Relaxed structures: Fe(110) on Hf-ended SrHfO3(101) (orthorhombic perovskite structure)

The metal film is strained to fit the substrate, and the learned potential PET-MAD placed it. DFT then relaxed the substrate's upper half and the film's two nearest planes, with the rest of the film rigid.

The substrate's slab alone (12 Hf, 36 O and 12 Sr atoms), relaxed in r2SCAN+rVV10:
60
Lattice="0 -8.1393 0 8.1563 0 0 0 0 29.2493" pbc="T T F"
O 6.045 -7.808 5.519
O 6.045 -4.402 5.519
O 2.281 -3.724 5.5
O 2.281 -0.348 5.5
Sr 0.369 -2.035 5.574
Sr 4.061 -2.036 5.59
Sr 4.154 -6.105 5.717
Sr 7.92 -6.105 5.688
O 1.788 -6.105 7.154
O 0.062 -3.698 7.348
O 0.062 -0.373 7.348
O 5.749 -2.035 7.35
Hf 2.1 -8.119 7.498
Hf 2.1 -4.091 7.498
Hf 6.171 -4.058 7.513
Hf 6.171 -0.013 7.513
O 4.136 -7.763 7.739
O 4.136 -4.447 7.739
O 6.572 -6.105 7.791
O 2.399 -2.035 7.832
Sr 0.141 -2.035 9.475
Sr 4.247 -2.035 9.549
O 1.866 -7.838 9.585
O 1.866 -4.372 9.586
O 6.409 -3.755 9.592
O 6.409 -0.316 9.592
Sr 4.013 -6.105 9.701
Sr 8.139 -6.105 9.743
O 5.948 -6.104 11.268
O 4.13 -3.784 11.392
O 1.767 -2.034 11.365
O 4.131 -0.284 11.392
Hf 2.083 -4.062 11.611
Hf 6.18 -4.064 11.605
Hf 2.083 -0.006 11.611
Hf 6.181 -0.004 11.605
O 0.053 -7.83 11.862
O 2.426 -6.104 11.901
O 0.053 -4.377 11.862
O 6.386 -2.034 12.01
O 5.926 -7.823 13.66
O 5.925 -4.379 13.66
O 2.294 -3.724 13.673
Sr 4.248 -2.034 13.675
O 2.293 -0.346 13.673
Sr 0.015 -6.103 13.838
Sr 0.102 -2.034 13.752
Sr 4.054 -6.103 13.876
O 2.03 -6.103 15.45
O 0.045 -4.026 15.396
O 6.149 -2.033 15.4
O 0.045 -0.04 15.395
Hf 6.145 -8.102 15.587
Hf 6.145 -4.102 15.587
Hf 2.103 -4.004 15.608
Hf 2.103 -0.063 15.608
O 4.123 -8.089 15.781
O 4.123 -4.116 15.782
O 6.286 -6.102 15.916
O 2.034 -2.033 16.039

The strained film alone (48 Fe atoms), relaxed in r2SCAN+rVV10:
48
Lattice="0 -8.1393 0 8.1563 0 0 0 0 29.2493" pbc="T T F"
Fe 1.433 -7.969 18.086
Fe 4.152 -7.969 18.086
Fe 6.87 -7.969 18.086
Fe 0.073 -5.934 18.086
Fe 2.792 -5.934 18.086
Fe 5.511 -5.934 18.086
Fe 1.433 -3.899 18.086
Fe 4.152 -3.899 18.086
Fe 6.87 -3.899 18.086
Fe 0.073 -1.864 18.086
Fe 2.792 -1.864 18.086
Fe 5.511 -1.864 18.086
Fe 0.073 -7.966 20.153
Fe 2.792 -7.966 20.153
Fe 5.511 -7.966 20.153
Fe 1.433 -5.932 20.153
Fe 4.152 -5.932 20.153
Fe 6.87 -5.932 20.153
Fe 0.073 -3.897 20.153
Fe 2.792 -3.897 20.153
Fe 5.511 -3.897 20.153
Fe 1.433 -1.862 20.153
Fe 4.152 -1.862 20.153
Fe 6.87 -1.862 20.153
Fe 1.433 -7.974 22.228
Fe 4.152 -7.974 22.228
Fe 6.87 -7.974 22.228
Fe 0.073 -5.939 22.228
Fe 2.792 -5.939 22.228
Fe 5.511 -5.939 22.228
Fe 1.433 -3.904 22.228
Fe 4.152 -3.904 22.228
Fe 6.87 -3.904 22.228
Fe 0.073 -1.869 22.228
Fe 2.792 -1.869 22.228
Fe 5.511 -1.869 22.228
Fe 0.073 -7.974 24.246
Fe 2.792 -7.974 24.246
Fe 5.511 -7.974 24.246
Fe 1.433 -5.939 24.246
Fe 4.152 -5.939 24.246
Fe 6.87 -5.939 24.246
Fe 0.073 -3.904 24.246
Fe 2.792 -3.904 24.246
Fe 5.511 -3.904 24.246
Fe 1.433 -1.869 24.246
Fe 4.152 -1.869 24.246
Fe 6.87 -1.869 24.246
